Relaxed structures: P4/nmm PrOI(001) on F-43m AlAs(110)

4 cells of PrOI(001) on 3 of AlAs(110), with [110] along [001]; the film is strained by +3.5% and −2.4% in the plane and +0.7% along its normal. The learned potential PET-MAD placed the film on the substrate, for up to three pairs of terminations. DFT then relaxed up to 6 Å on each side of the interface, with the rest of the substrate held and the rest of the film rigid, and the same atoms of each slab alone.

The interface (27 Al, 27 As, 16 I, 16 O and 16 Pr atoms), relaxed in r2SCAN+rVV10:
102
Lattice="0 5.6672 0 -12.0219 0 0 0 0 50.4" pbc="T T F"
As -10.022 4.08 7.397
As -6.015 4.08 7.397
As -2.008 4.08 7.397
Al -8.018 5.238 8.076
Al -4.011 5.238 8.076
Al -0.003 5.238 8.076
Al -10.018 2.849 9.519
Al -6.01 2.849 9.519
Al -2.003 2.849 9.519
As -8.015 1.425 9.632
As -4.008 1.425 9.632
As -0.001 1.425 9.632
As -10.017 4.222 11.596
As -6.01 4.222 11.596
As -2.003 4.222 11.596
Al -12.02 5.653 11.635
Al -8.013 5.653 11.635
Al -4.006 5.653 11.635
As -8.015 1.417 13.618
As -4.007 1.417 13.618
As 0 1.417 13.618
Al -10.018 2.834 13.618
Al -6.011 2.834 13.618
Al -2.004 2.834 13.618
Al -8.015 0 15.622
Al -4.007 0 15.622
Al 0 0 15.622
As -10.018 4.25 15.622
As -6.011 4.25 15.622
As -2.004 4.25 15.622
As -8.015 1.417 17.625
As -4.007 1.417 17.625
As 0 1.417 17.625
Al -10.018 2.834 17.625
Al -6.011 2.834 17.625
Al -2.004 2.834 17.625
As -2.005 4.226 19.646
Al -12.02 5.653 19.61
Al -8.014 5.66 19.617
Al -4.011 5.655 19.612
As -10.016 4.224 19.653
As -6.013 4.223 19.655
As -12.021 1.416 21.623
As -8.016 1.435 21.63
As -4.009 1.422 21.625
Al -2.002 2.841 21.706
Al -10.024 2.853 21.726
Al -6.009 2.856 21.733
Al -4.002 5.244 23.188
Al -0.004 5.237 23.185
Al -8.019 5.264 23.201
As -2.003 4.053 23.842
As -10.018 4.08 23.86
As -6.014 4.094 23.863
I -11.342 2.412 27.379
I -5.296 2.405 27.401
I -8.307 5.264 27.377
I -2.319 5.275 27.428
Pr -8.319 2.421 29.281
Pr -2.31 2.421 29.29
Pr -11.327 5.256 29.284
Pr -5.312 5.256 29.288
O -9.821 3.838 30.448
O -9.821 1.004 30.452
O -6.819 1.004 30.456
O -3.812 1.005 30.466
O -0.803 1.005 30.461
O -6.82 3.838 30.452
O -3.812 3.838 30.46
O -0.803 3.839 30.457
Pr -11.325 2.422 31.627
Pr -5.314 2.422 31.627
Pr -8.319 5.255 31.627
Pr -2.308 5.255 31.627
I -8.319 2.417 33.503
I -2.308 2.417 33.503
I -11.325 5.251 33.503
I -5.314 5.251 33.503
I -11.326 2.418 36.733
I -5.315 2.418 36.733
I -8.32 5.252 36.733
I -2.309 5.252 36.733
Pr -8.321 2.419 38.61
Pr -2.31 2.419 38.61
Pr -11.326 5.253 38.61
Pr -5.315 5.253 38.61
O -9.828 1.001 39.813
O -6.816 0.999 39.817
O -3.817 1.001 39.813
O -0.805 0.999 39.817
O -9.822 3.833 39.817
O -6.822 3.835 39.813
O -3.811 3.833 39.817
O -0.811 3.835 39.813
Pr -11.329 2.416 41.011
Pr -5.318 2.416 41.011
Pr -8.323 5.249 41.011
Pr -2.312 5.249 41.011
I -8.322 2.413 42.941
I -2.312 2.413 42.941
I -11.328 5.247 42.941
I -5.317 5.247 42.941

The strained slab of P4/nmm PrOI(001) alone (16 I, 16 O and 16 Pr atoms), relaxed in r2SCAN+rVV10:
48
Lattice="0 5.6672 0 -12.0219 0 0 0 0 28.8" pbc="T T F"
I -11.326 2.42 6.677
I -5.315 2.42 6.677
I -8.321 5.253 6.677
I -2.31 5.253 6.677
Pr -8.321 2.42 8.568
Pr -2.31 2.42 8.568
Pr -11.326 5.254 8.568
Pr -5.315 5.254 8.568
O -9.824 1.003 9.738
O -6.818 1.003 9.738
O -3.813 1.003 9.738
O -0.807 1.003 9.738
O -9.824 3.836 9.738
O -6.818 3.837 9.738
O -3.813 3.837 9.738
O -0.807 3.837 9.738
Pr -11.327 2.42 10.909
Pr -5.316 2.42 10.909
Pr -8.321 5.254 10.909
Pr -2.31 5.254 10.909
I -8.321 2.416 12.785
I -2.31 2.416 12.785
I -11.326 5.249 12.785
I -5.315 5.249 12.785
I -11.327 2.416 16.015
I -5.316 2.416 16.015
I -8.322 5.25 16.015
I -2.311 5.25 16.015
Pr -8.322 2.417 17.892
Pr -2.311 2.417 17.892
Pr -11.328 5.251 17.892
Pr -5.317 5.251 17.892
O -9.829 0.999 19.095
O -6.818 0.997 19.099
O -3.818 0.999 19.095
O -0.807 0.997 19.099
O -9.823 3.831 19.099
O -6.824 3.833 19.095
O -3.812 3.831 19.099
O -0.813 3.833 19.095
Pr -11.33 2.414 20.293
Pr -5.319 2.414 20.293
Pr -8.325 5.247 20.293
Pr -2.314 5.247 20.293
I -8.324 2.412 22.223
I -2.313 2.412 22.223
I -11.33 5.245 22.223
I -5.319 5.245 22.223
